Relaxed structures: I41/a CaMoO4(101) on Fd-3m Si(111)

2 cells of CaMoO4(101) on 5 of Si(111), with [11-1] along [1-21]; the film is strained by +2.7% and −4.1% in the plane and +0.9% along its normal. The learned potential PET-MAD placed the film on the substrate, for up to three pairs of terminations. DFT then relaxed up to 6 Å on each side of the interface, with the rest of the substrate held and the rest of the film rigid, and the same atoms of each slab alone.

The interface (16 Ca, 5 H, 16 Mo, 64 O and 80 Si atoms), relaxed in r2SCAN+rVV10:
181
Lattice="0 6.6516 0 -9.6007 -3.3258 0 0 0 57.6" pbc="T T F"
H -9.589 -3.32 6.655
H -7.669 0.006 6.655
H -3.829 0.006 6.655
H -5.749 3.332 6.655
H -1.909 3.332 6.655
Si -9.592 -3.322 8.149
Si -7.672 0.004 8.149
Si -3.832 0.004 8.149
Si -5.752 3.33 8.149
Si -1.911 3.33 8.149
Si -7.673 -2.215 8.905
Si -9.593 1.111 8.905
Si -5.753 1.111 8.905
Si -1.913 1.111 8.905
Si -3.833 4.437 8.905
Si -7.671 -2.214 11.254
Si -9.591 1.112 11.254
Si -5.751 1.112 11.254
Si -1.911 1.112 11.254
Si -3.831 4.438 11.254
Si -9.591 -1.106 12.033
Si -5.751 -1.106 12.033
Si -7.671 2.22 12.033
Si -3.831 2.22 12.033
Si -1.911 5.546 12.033
Si -5.76 -1.109 14.38
Si -7.681 2.217 14.38
Si -3.84 2.217 14.38
Si 0 2.217 14.38
Si -1.92 5.543 14.38
Si -7.681 0 15.164
Si -3.84 0 15.164
Si 0 0 15.164
Si -5.76 3.326 15.164
Si -1.92 3.326 15.164
Si -7.681 0 17.516
Si -3.84 0 17.516
Si 0 0 17.516
Si -5.76 3.326 17.516
Si -1.92 3.326 17.516
Si -7.681 -2.217 18.3
Si -5.76 1.109 18.3
Si -1.92 1.109 18.3
Si -3.84 4.434 18.3
Si 0 4.434 18.3
Si -7.681 -2.217 20.651
Si -5.76 1.109 20.651
Si -1.92 1.109 20.651
Si -3.84 4.434 20.651
Si 0 4.434 20.651
Si -5.76 -1.109 21.435
Si -7.681 2.217 21.435
Si -3.84 2.217 21.435
Si 0 2.217 21.435
Si -1.92 5.543 21.435
Si -5.76 -1.109 23.787
Si -7.681 2.217 23.787
Si -3.84 2.217 23.787
Si 0 2.217 23.787
Si -1.92 5.543 23.787
Si -7.681 0 24.571
Si -3.84 0 24.571
Si 0 0 24.571
Si -5.76 3.326 24.571
Si -1.92 3.326 24.571
Si -7.705 0.027 26.95
Si -3.909 -0.023 26.93
Si -5.771 3.315 26.938
Si -1.912 3.349 26.929
Si -0.002 6.629 26.892
Si -1.95 1.086 27.533
Si -7.705 -2.21 27.653
Si -3.842 4.408 27.747
Si -5.795 1.122 27.805
Si -0.013 4.463 27.808
Si -1.933 1.075 29.815
Si -7.774 -2.151 29.97
Si -3.94 4.389 30.128
Si -5.835 1.019 30.211
Si -0.064 4.426 30.223
Si -3.79 2.035 30.792
Si -0.179 2.159 30.832
Si -7.728 2.34 30.894
Si -2.005 5.638 30.872
Si -5.871 -1.207 31.003
O -3.355 1.829 32.424
O -2.151 -0.741 32.568
O -7.689 2.807 32.587
Ca -8.175 -1.35 33.119
Ca -3.557 3.995 33.112
O -6.802 0.425 33.625
Mo -2.09 0.892 33.68
O -9.5 0.645 33.793
O -4.789 -1.104 34
Mo -6.936 2.058 34.137
O -0.389 0.937 34.185
O -5.282 2.648 34.389
O -2.28 2.97 34.768
O -7.189 -2.142 35.009
O -3.031 0.492 35.135
Mo -0.731 3.782 35.3
Mo -5.64 -1.302 35.478
O -7.87 1.992 35.654
O -1.068 5.347 36.052
O -5.759 0.302 36.237
Ca -9.026 -2.833 36.442
O -9.307 -0.521 36.378
Ca -4.122 2.11 36.43
O -4.511 4.406 36.489
O -7.078 -1.714 37.691
Ca -7.561 0.614 37.684
O -2.261 3.26 37.669
Ca -2.758 5.563 37.68
O -1.145 0.764 38.116
O -5.945 2.427 38.116
O -3.868 0.837 38.479
O -8.669 2.5 38.479
Mo -1.32 2.36 38.874
Mo -6.121 4.023 38.874
O -9.314 -0.261 39.166
O -4.513 4.728 39.166
O -6.351 0.069 39.73
O -1.55 5.058 39.73
Mo -4.747 0.782 40.023
Mo -9.547 2.445 40.023
O -2.2 2.307 40.418
O -7.001 3.97 40.418
O -0.123 0.714 40.784
O -4.923 2.377 40.784
Ca -8.116 -0.78 41.246
O -3.772 -0.139 41.181
O -8.573 1.524 41.181
Ca -3.315 4.208 41.246
Ca -1.91 0.974 42.424
Ca -6.711 2.636 42.424
O -6.248 0.332 42.483
O -1.448 5.321 42.483
O -0.304 2.802 42.888
O -5.105 4.465 42.888
O -7.828 -2.113 43.251
O -3.027 2.876 43.251
Mo -5.28 -0.59 43.646
Mo -0.479 4.399 43.646
O -3.672 0.115 43.938
O -8.473 1.778 43.938
O -0.71 0.445 44.502
O -5.51 2.108 44.502
Mo -8.707 -2.168 44.795
Mo -3.906 2.821 44.795
O -6.16 -0.643 45.19
O -1.36 4.346 45.19
O -8.883 -0.573 45.556
O -4.083 4.416 45.556
O -2.924 1.895 45.931
O -7.724 3.558 45.931
Ca -2.484 -0.416 46.036
Ca -7.284 1.247 46.036
Ca -5.873 -1.939 47.193
Ca -1.072 3.05 47.193
O -0.694 0.719 47.273
O -5.495 2.382 47.273
O -4.256 -0.158 47.635
O -9.056 1.504 47.635
O -6.957 -0.109 48.185
O -2.157 4.88 48.185
Mo -4.476 1.44 48.376
Mo -9.277 3.103 48.376
O -2.872 2.184 48.603
O -7.672 3.847 48.603
O -0.006 2.66 49.378
O -4.806 4.323 49.378
Mo -7.921 -0.134 49.694
Mo -3.12 4.855 49.694
O -5.242 1.472 49.95
O -0.441 6.461 49.95
O -3.151 -0.199 50.421
O -7.951 1.464 50.421
Ca -1.748 1.629 50.467
Ca -6.548 3.292 50.467
O -7.272 -1.225 50.911
O -2.472 3.764 50.911

The strained slab of I41/a CaMoO4(101) alone (16 Ca, 16 Mo and 64 O atoms), relaxed in r2SCAN+rVV10:
96
Lattice="0 6.6516 0 -9.6007 -3.3258 0 0 0 32" pbc="T T F"
O -2.817 1.37 6.937
O -7.618 3.032 6.937
Ca -8.333 -1.472 7.358
O -6.925 0.353 7.45
Ca -3.532 3.517 7.358
O -2.124 5.342 7.449
O -4.833 -1.314 7.891
O -0.033 3.675 7.891
Mo -2.159 0.294 8.164
Mo -6.96 1.957 8.165
O -0.473 0.833 8.47
O -5.273 2.496 8.47
O -7.212 -2.037 9.224
O -2.411 2.952 9.224
Mo -5.608 -1.288 9.458
Mo -0.808 3.701 9.458
O -3.122 0.271 9.673
O -7.922 1.934 9.673
O -5.829 0.314 10.196
O -1.029 5.302 10.197
Ca -9.008 -2.89 10.648
O -9.39 -0.564 10.565
Ca -4.208 2.099 10.648
O -4.59 4.425 10.565
Ca -7.597 0.572 11.803
Ca -2.797 5.561 11.803
O -7.147 -1.737 11.898
O -2.347 3.252 11.898
O -1.197 0.728 12.284
O -5.997 2.391 12.284
O -3.92 0.802 12.647
O -8.721 2.465 12.647
Mo -1.372 2.325 13.042
Mo -6.173 3.988 13.042
O -9.366 -0.296 13.334
O -4.565 4.692 13.334
O -6.403 0.034 13.898
O -1.602 5.023 13.898
Mo -4.799 0.747 14.191
Mo -9.6 2.41 14.191
O -2.252 2.272 14.585
O -7.053 3.934 14.585
O -0.175 0.679 14.952
O -4.976 2.342 14.952
O -3.824 -0.174 15.349
O -8.625 1.489 15.349
Ca -8.168 -0.816 15.414
Ca -3.367 4.173 15.414
Ca -1.962 0.938 16.592
Ca -6.763 2.601 16.592
O -6.3 0.297 16.651
O -1.5 5.285 16.651
O -0.356 2.767 17.056
O -5.157 4.43 17.056
O -7.88 -2.148 17.419
O -3.079 2.841 17.419
Mo -5.332 -0.625 17.814
Mo -0.531 4.363 17.814
O -3.724 0.079 18.105
O -8.525 1.742 18.105
O -0.762 0.41 18.67
O -5.562 2.073 18.67
Mo -8.759 -2.203 18.963
Mo -3.958 2.786 18.963
O -6.212 -0.678 19.358
O -1.411 4.31 19.358
O -8.935 -0.608 19.724
O -4.135 4.381 19.724
O -2.975 1.86 20.099
O -7.776 3.523 20.099
Ca -2.536 -0.452 20.204
Ca -7.336 1.211 20.204
Ca -5.925 -1.974 21.361
O -0.746 0.684 21.441
O -5.546 2.347 21.441
Ca -1.124 3.015 21.361
O -4.308 -0.194 21.803
O -9.108 1.469 21.803
O -7.009 -0.144 22.353
O -2.209 4.845 22.353
Mo -4.528 1.405 22.544
Mo -9.329 3.068 22.544
O -2.924 2.149 22.771
O -7.724 3.812 22.771
O -0.058 2.625 23.546
O -4.858 4.288 23.546
Mo -7.973 -0.169 23.862
Mo -3.172 4.82 23.862
O -5.294 1.437 24.118
O -0.493 6.426 24.118
O -3.203 -0.235 24.589
O -8.003 1.428 24.589
Ca -1.8 1.593 24.634
Ca -6.6 3.256 24.634
O -7.324 -1.26 25.079
O -2.524 3.729 25.079
